Relaxed structures: AgMo on amorphous HfSiO4

The learned potential PET-MAD made the oxide and the electrode by melting and quenching. DFT then relaxed the atoms toward forces of 0.1 eV/Å.

A periodic stack of oxide and electrode (Ag37Hf19Mo37O76Si19), relaxed in r2SCAN:
188
Lattice="10.5 0 0 0 10.5 0 0 0 26.6914" pbc="T T T"
O 5.244 3.741 0.089
Si 3.654 4.094 0.161
O 7.236 5.33 0.151
Si 6.392 6.732 0.188
O 3.261 8.333 0.17
Si 6.862 3.754 0.276
Si 2.825 9.891 0.265
O 3.187 5.652 0.386
O 7.346 7.93 0.64
O 0.028 6.001 0.774
O 6.643 0.187 0.904
Si 10.278 10.206 0.911
O 3.884 0.279 1.107
Si 3.625 7.044 1.145
O 1.44 10.153 1.166
O 5.216 6.776 1.32
O 3.159 3.298 1.497
O 7.528 3.2 1.636
O 10.051 1.081 1.742
O 9.54 9.041 1.7
Si 5.305 0.357 1.876
Hf 7.615 9.119 2.176
O 0.38 3.248 2.253
O 2.869 7.376 2.51
Hf 0.302 5.209 2.551
O 5.338 1.637 2.81
Hf 8.948 2.543 2.799
O 5.482 9.52 2.804
Hf 1.294 1.229 2.949
Si 3.21 3.738 3.047
O 8.105 0.456 3.302
O 2.207 4.972 3.291
O 4.646 4.045 3.709
O 9.212 4.491 3.683
O 2.786 2.345 3.826
O 7.323 8.04 3.814
O 0.449 6.716 3.964
O 1.565 10.174 4.062
O 10.442 1.773 4.338
O 4.856 6.9 4.313
Hf 2.709 6.87 4.473
O 7.822 2.548 4.64
Hf 4.795 1.92 4.724
Si 7.742 0.899 4.821
Hf 5.214 8.98 4.821
O 6.26 0.421 5.182
Si 7.556 7.462 5.315
O 3.841 0.298 5.419
Hf 5.139 5.159 5.403
O 7.265 5.837 5.413
Si 10.432 7.028 5.489
O 3.504 8.388 5.598
Hf 8.726 4.303 5.66
O 3.218 5.428 5.742
O 9.07 7.878 5.673
O 8.837 0.496 5.941
Si 10.172 1.455 5.945
Hf 2.123 9.842 5.927
O 5.425 3.238 6.009
O 1.201 7.899 5.964
O 10.107 5.599 6.16
O 6.475 8.269 6.196
O 9.827 2.899 6.565
O 0.888 0.733 6.659
Ag 3.808 5.684 7.973
Ag 6.612 4.989 8.291
Ag 6.419 2.035 8.619
Ag 8.918 3.33 8.655
Ag 5.782 7.776 8.717
Ag 4.369 0.105 8.777
Ag 8.498 7.509 8.76
Ag 0.721 7.558 8.892
Ag 3.61 2.867 9.126
Ag 9.447 10.096 9.138
Ag 1.752 10.096 9.375
Ag 0.766 2.236 9.496
Ag 3.293 7.836 9.776
Ag 1.86 5.066 9.87
Ag 9.805 5.607 10.373
Mo 4.669 5.165 10.51
Mo 6.596 10.11 10.513
Mo 7.404 3.768 10.784
Mo 7.137 6.283 10.9
Mo 8.389 1.316 11.114
Mo 5.492 2.128 11.33
Mo 2.624 1.4 11.468
Mo 8.503 8.598 11.477
Mo 4.041 10.037 11.577
Ag 1.118 8.122 11.676
Mo 0.182 0.332 11.777
Mo 5.491 7.943 11.756
Mo 10.136 3 12.004
Mo 3.03 3.741 12.077
Mo 3.433 6.421 12.278
Ag 0.781 5.481 12.794
Mo 5.657 4.789 12.85
Mo 8.483 5.366 12.873
Mo 6.809 10.397 13.066
Mo 7.409 2.71 13.219
Mo 4.49 1.682 13.666
Mo 9.494 8.549 13.653
Mo 1.993 10.396 13.737
Mo 9.447 0.678 13.841
Mo 1.461 2.461 13.822
Mo 7.105 7.414 13.786
Mo 4.458 9.217 14.043
Ag 1.77 7.593 14.448
Mo 4.529 6.691 14.531
Mo 9.393 3.631 14.632
Mo 3.848 3.987 14.567
Mo 6.675 4.757 15.155
Ag 1.325 4.92 15.379
Mo 7.565 1.721 15.556
Ag 9.134 6.35 15.632
Mo 7.986 9.377 15.674
Mo 5.752 0.022 15.811
Mo 3.098 0.869 15.759
Mo 0.215 1.966 15.879
Ag 0.47 9.599 16.072
Mo 6.263 7.534 16.186
Mo 3.566 8.912 16.314
Mo 5.452 2.869 16.371
Ag 3.858 5.594 16.976
Ag 1.022 7.053 17.136
Ag 2.59 3.128 17.218
Ag 8.388 3.689 17.314
Ag 9.088 0.47 17.79
Ag 8.906 7.912 17.943
Ag 0.403 4.422 17.951
Ag 6.467 5.459 18.075
Ag 1.408 0.837 18.253
Ag 4.264 0.552 18.366
Ag 6.672 9.492 18.387
Ag 6.77 1.795 18.628
Ag 4.69 7.599 18.713
Ag 2.245 8.801 18.844
Ag 4.607 3.488 19.009
Ag 2.414 5.823 19.279
O 9.292 4.15 19.891
O 9.253 6.9 20.222
O 10.143 1.148 20.373
O 2.212 2.105 20.526
Hf 0.352 2.98 20.558
Si 8.637 5.394 20.648
O 7.032 5.368 20.731
O 7.754 0.549 21.322
O 3.969 3.947 21.343
Si 9.264 0.989 21.726
O 6.173 2.63 21.718
Si 2.894 2.842 21.779
Si 9.879 7.093 21.753
O 0.958 7.328 21.9
Hf 5.782 4.563 22.057
O 9.399 5.536 22.144
Si 6.566 1.18 22.247
O 9.348 2.591 22.236
O 1.499 3.696 22.268
O 5.343 0.159 22.402
O 9.028 8.152 22.606
O 9.892 0.081 22.867
O 3.242 1.943 23.088
O 2.044 9.727 23.14
O 4.619 5.855 23.185
O 6.584 7.573 23.16
Hf 2.041 7.678 23.529
O 7.083 4.454 23.565
Hf 3.852 0.072 23.707
O 7.362 1.484 23.696
Si 7.983 8.042 23.849
O 4.043 8.296 23.825
Si 5.223 7.146 23.924
Hf 8.492 3.304 24.022
Hf 1.374 3.707 24.317
O 1.535 5.869 24.416
Hf 0.56 10.477 24.423
O 0.484 1.971 24.547
O 7.681 9.418 24.631
O 9.994 4.42 24.887
O 8.612 6.974 24.888
O 0.681 8.241 24.873
O 5.18 0.382 25.179
O 2.499 0.001 25.507
Hf 7.025 0.521 25.507
Hf 10.358 6.387 25.547
O 5.618 6.95 25.478
O 2.869 3.546 25.577
O 7.541 2.732 25.845
O 9.835 10.406 26.085

A periodic stack of oxide and electrode (Ag37Hf19Mo37O76Si19), relaxed in r2SCAN:
188
Lattice="10.5 0 0 0 10.5 0 0 0 26.4351" pbc="T T T"
Si 1.824 7.234 0.093
Hf 5.726 3.152 0.175
O 8.993 8.294 0.2
O 3.949 10.385 0.203
O 5.699 6.539 0.36
O 9.266 0.71 0.459
O 6.21 9.082 0.559
O 1.753 8.647 0.892
Si 5.412 10.453 0.889
O 4.093 4.488 1.015
Hf 2.284 0.264 1.29
O 9.07 6.063 1.378
Si 5.764 7.751 1.438
O 2.056 6.238 1.473
O 0.3 3.835 1.702
O 2.801 2.079 1.759
O 6.469 3.733 1.956
Hf 2.212 3.986 1.957
Si 9.412 0.831 2.086
O 4.314 8.019 2.064
O 5.38 0.308 2.436
O 0.515 0.602 2.532
O 6.941 7.519 2.479
Hf 9.078 4.217 2.594
Hf 8.79 8.067 2.558
O 8.646 10.001 2.596
O 8.865 2.223 2.666
Hf 2.407 7.719 2.836
O 2.718 9.795 3.136
O 5.138 5.626 3.36
O 0.397 7.963 3.354
Si 5.975 4.215 3.456
O 2.393 4.051 3.897
O 10.037 5.106 4.034
O 7.395 4.534 4.215
Hf 4.802 9.979 4.162
O 5.171 3.086 4.275
O 3.112 6.86 4.434
Hf 1.476 0.433 4.467
Si 4.725 6.62 4.624
O 8.735 8.097 4.572
O 5.29 8.149 4.679
Si 10.31 8.184 4.921
O 1.042 2.186 5.097
O 3.379 0.579 5.19
O 5.966 0.47 5.333
Si 1.957 3.509 5.374
O 0.437 9.586 5.417
Si 10.274 5.404 5.615
O 0.253 6.953 5.841
O 5.306 5.823 5.894
Hf 4.918 2.072 5.985
O 1.032 4.563 6.165
O 3.179 3.156 6.392
Hf 6.978 4.877 6.373
O 8.944 5.089 6.433
Ag 7.502 9.479 6.516
O 6.353 3.119 6.911
Ag 3.283 0.128 7.783
Ag 8.551 1.136 8.109
Ag 4.408 8.046 8.172
Ag 1.575 8.535 8.328
Ag 7.212 7.405 8.357
Ag 9.403 9.091 8.496
Mo 3.308 2.918 8.718
Ag 6.044 10.328 8.726
Ag 2.513 5.766 8.776
Ag 10.19 6.525 8.852
Ag 7.791 4.815 9.143
Mo 5.598 2.686 9.165
Ag 0.321 3.78 9.29
Ag 5.19 5.643 9.328
Ag 0.571 0.567 9.763
Mo 3.515 0.907 10.333
Ag 8.606 2.553 10.365
Ag 3.06 8.413 10.567
Ag 6.053 8.232 10.741
Ag 8.222 10.143 10.712
Mo 2.026 2.707 11.226
Mo 4.344 3.746 11.236
Mo 5.83 1.109 11.295
Mo 9.268 5.617 11.307
Mo 1.32 5.759 11.253
Mo 0.233 8.365 11.496
Mo 6.62 5.452 11.808
Mo 4.225 6.388 12.162
Mo 8.482 7.794 12.288
Mo 9.877 1.112 12.426
Mo 2.053 10.447 12.375
Mo 7.056 2.914 12.601
Mo 10.109 3.742 12.658
Ag 4.702 9.472 12.766
Mo 4.156 1.931 13.075
Mo 2.162 7.655 13.206
Mo 2.429 4.612 13.358
Ag 7.449 10.312 13.548
Mo 6.291 7.302 13.598
Mo 1.326 1.851 13.726
Mo 10.443 6.394 13.711
Mo 10.384 9.5 13.866
Mo 8.039 4.825 14.045
Mo 5.147 4.517 14.069
Mo 8.966 2.027 14.683
Mo 2.726 9.695 14.74
Mo 4.046 6.995 14.837
Mo 6.139 2.222 14.91
Mo 8.484 7.629 15.042
Mo 0.146 3.841 15.265
Ag 5.584 9.521 15.449
Mo 1.806 5.855 15.591
Ag 3.077 3.174 15.686
Mo 0.856 8.235 15.763
Mo 6.407 5.844 15.944
Ag 1.049 0.94 16.311
Ag 8.946 10.065 16.343
Mo 9.526 5.888 16.45
Mo 7.949 3.693 16.561
Ag 4.043 0.882 16.703
Mo 5.582 3.561 16.981
Ag 3.376 8.572 17.349
Ag 6.837 0.99 17.39
Ag 3.91 5.751 17.452
Ag 6.819 8.347 17.527
Ag 1.405 3.789 17.796
Ag 9.598 1.906 17.977
Ag 1.244 6.624 18.264
Ag 0.607 9.483 18.273
Ag 6.941 5.688 18.62
Ag 9.14 7.458 18.763
Ag 9.481 4.59 18.943
Ag 8.454 10.105 19.153
O 4.853 3.067 19.52
O 4.126 0.389 19.594
O 2.157 2.302 19.707
Si 3.733 1.927 19.787
O 3.224 8.566 20.084
O 7.455 2.794 20.812
O 1.926 6.225 20.97
Si 3.152 7.284 20.999
O 4.579 6.507 21.092
Hf 5.68 3.197 21.389
Hf 3.843 10.021 21.416
O 3.859 1.869 21.529
Hf 1.496 2.04 21.588
O 10.118 1.98 21.593
O 8.131 10.233 21.941
O 5.659 9.39 21.984
O 1.829 0.064 22.051
Hf 8.303 1.7 22.188
O 6.62 5.236 22.212
O 1.746 3.922 22.347
Si 1.33 5.48 22.292
O 10.286 5.813 22.476
Si 5.158 5.887 22.469
O 2.983 8.075 22.47
O 4.394 4.425 22.577
Si 7.136 9.156 22.623
O 7.716 7.656 22.688
O 6.153 1.827 22.856
Hf 8.43 5.828 23.119
O 8.485 3.698 23.412
O 2.275 5.897 23.606
O 4.748 6.854 23.722
O 3.814 10.383 23.655
O 1.728 1.982 23.872
Si 3.142 7.277 23.964
Hf 3.273 3.66 24.111
Hf 1.725 10.241 24.06
O 6.973 9.668 24.241
Hf 5.44 0.683 24.312
O 10.303 9.808 24.346
O 8.364 1.377 24.365
Si 8.605 2.923 24.837
O 2.232 8.368 24.798
O 4.437 2.29 25.003
O 8.581 6.117 25.053
O 4.921 4.651 25.186
Si 1.098 2.404 25.381
O 10.122 3.001 25.384
Hf 8.738 10.018 25.445
O 2.077 3.622 25.796
O 3.239 6.597 25.777
O 7.504 3.448 25.876
O 0.449 6.665 25.906
O 1.37 0.895 25.971
Si 9.372 6.711 26.331
O 6.177 1.092 26.397
Si 4.452 5.644 26.376

A periodic stack of oxide and electrode (Ag37Hf19Mo37O76Si19), relaxed in r2SCAN:
188
Lattice="10.5 0 0 0 10.5 0 0 0 27.4632" pbc="T T T"
O 9.364 3.456 0.008
Si 8.992 8.74 0.302
O 2.002 3.029 0.447
O 5.556 7.53 0.52
Hf 7.61 4.087 0.633
O 8.711 10.346 0.553
O 1.306 0.239 0.858
O 4.381 1.675 1.038
Hf 0.224 4.27 1.114
O 2.665 7.796 1.148
O 7.21 2.048 1.515
Si 7.691 0.465 1.635
O 8.844 7.864 1.648
Hf 4.811 8.865 1.744
O 6.34 10.098 1.74
Hf 2.255 1.583 1.873
O 5.871 4.392 1.92
O 8.886 4.965 1.957
O 0.735 6.097 2.359
O 0.501 2.679 2.457
Si 2.067 7.061 2.494
Hf 5.398 2.506 2.675
O 3.354 10.141 2.655
O 8.587 0.37 3.051
O 3.347 6.235 3.071
Hf 9.186 6.62 3.136
O 3.415 2.753 3.255
O 1.49 8.394 3.339
O 5.455 7.93 3.38
Hf 5.308 5.759 3.48
O 7.288 6.269 3.822
Si 2.295 9.744 3.833
O 1.558 0.758 3.889
O 5.499 1.042 3.973
Hf 10.059 1.976 4.133
O 8.337 2.891 4.318
O 8.843 8.362 4.262
O 5.822 3.805 4.398
Si 8.678 9.954 4.443
O 9.796 5.689 5.048
Hf 2.697 2.491 5.133
O 9.775 0.31 5.227
Hf 6.74 7.871 5.173
O 2.977 9.379 5.236
O 7.253 9.91 5.206
O 0.692 3.085 5.333
Si 7.111 3.302 5.298
O 5.08 6.452 5.434
O 1.892 6.739 5.698
Hf 5.501 0.456 5.811
O 2.908 4.232 5.894
Hf 3.601 7.66 6.114
O 6.693 2.04 6.227
Hf 1.099 5.081 6.217
O 3.796 1.392 6.286
O 7.63 4.489 6.26
Si 8.744 5.665 6.331
O 5.313 8.911 6.327
O 7.926 7.03 6.546
O 9.846 5.276 7.495
Ag 1.955 10.481 8.033
Ag 5.442 2.729 8.053
Ag 3.464 5.139 8.168
Ag 9.738 1.502 8.351
Ag 6.266 5.481 8.646
Ag 1.757 2.808 8.706
Ag 2.516 7.659 8.746
Ag 10.292 8.731 8.801
Ag 5.562 8.552 8.927
Ag 7.841 10.241 9.381
Mo 9.195 4.724 9.477
Ag 8.003 7.38 9.907
Mo 7.506 2.991 10.115
Ag 5.432 0.983 10.184
Ag 4.516 3.744 10.274
Ag 1.79 5.02 10.449
Ag 3.417 9.716 10.383
Mo 0.692 0.356 10.497
Ag 4.398 6.596 10.616
Mo 10.205 2.761 10.879
Mo 2.642 1.931 11.319
Mo 6.892 5.062 11.345
Mo 1.169 8.026 11.28
Mo 9.94 5.975 11.533
Mo 9.427 9.188 11.665
Mo 6.307 8.961 11.757
Mo 7.73 1.067 11.888
Mo 8.676 3.805 12.603
Mo 5.894 2.883 12.7
Ag 3.577 4.636 12.672
Mo 1.812 10.13 12.712
Mo 4.917 0.158 12.85
Mo 3.769 8.264 12.777
Mo 7.957 7.199 12.947
Mo 0.98 3.681 12.979
Mo 10.055 1.185 13.115
Mo 1.614 6.595 13.286
Mo 5.571 6.354 13.384
Mo 3.083 1.955 13.608
Mo 10.46 8.724 13.92
Mo 7.793 9.899 13.938
Mo 9.762 5.742 14.32
Mo 7.383 2.041 14.473
Mo 7.364 4.677 14.558
Mo 5.728 8.439 14.663
Ag 4.703 3.762 15.109
Mo 3.439 6.64 15.147
Mo 2.571 9.027 15.055
Mo 1.242 1.108 15.207
Mo 9.956 3.293 15.245
Mo 1.821 4.393 15.209
Ag 4.573 0.653 15.568
Mo 8.588 7.972 15.591
Mo 9.419 0.51 15.72
Mo 0.874 6.72 16.083
Ag 5.952 6.132 16.382
Mo 0.288 9.119 16.607
Ag 6.855 10.323 16.649
Ag 3.051 2.635 17.105
Ag 8.62 5.363 17.062
Ag 4.623 8.444 17.281
Ag 8.176 2.404 17.429
Ag 5.804 3.675 17.628
Ag 3.503 5.343 17.647
Ag 2.729 10.413 17.56
Ag 0.707 4.441 17.835
Ag 0.359 1.652 17.937
Ag 7.232 7.856 18.072
Ag 2.215 7.66 18.384
Ag 5.155 1.094 18.457
Ag 9.917 7.419 18.602
Ag 8.799 10.239 18.556
Ag 0.867 9.814 19.494
Ag 2.588 1.535 19.688
O 0.54 4.762 20.419
O 8.549 4.026 20.822
O 8.874 6.679 20.773
O 7.665 9.5 20.758
O 3.085 3.532 20.898
Si 9.588 5.234 21.076
O 5.52 0.627 21.431
Si 1.818 4.397 21.422
O 6.076 3.45 21.503
Si 7.075 0.23 21.648
O 7.979 1.577 21.588
Si 7.638 3.15 21.828
Hf 4.537 2.361 21.889
O 2.325 5.832 21.959
Hf 7.946 7.968 22.071
O 9.923 5.319 22.635
O 1.217 3.516 22.667
O 6.273 7.188 22.738
O 2.201 8.313 22.776
O 7.332 9.975 23.137
O 2.572 1.367 23.178
Si 2.351 6.781 23.256
O 7.972 3.531 23.378
O 9.259 7.678 23.508
O 3.719 3.534 23.577
Si 2.205 2.865 23.748
O 5.642 1.87 23.765
Hf 2.688 9.93 23.761
Si 9.954 6.266 23.927
O 3.846 6.576 23.93
Si 5.466 6.636 24.036
O 4.548 9.629 24.142
O 6.101 5.097 24.282
O 1.064 6.428 24.253
Hf 6.078 0.151 24.594
Si 7.637 4.437 24.677
O 8.88 5.465 24.921
O 1.679 3.121 25.24
Hf 4.984 3.32 25.201
O 5.906 7.422 25.367
O 1.887 9.673 25.422
O 4.082 1.653 25.904
O 7.008 3.465 25.861
O 3.742 4.37 26.303
O 6.161 0.47 26.564
Si 2.196 3.966 26.573
O 7.835 8.287 26.714
Si 6.622 7.216 26.834
O 1.186 5.137 27.016
Si 4.655 0.771 27.145
O 7.184 5.732 27.081
O 10.459 8.5 27.169
Hf 1.789 9.179 27.334
O 3.911 9.868 27.437
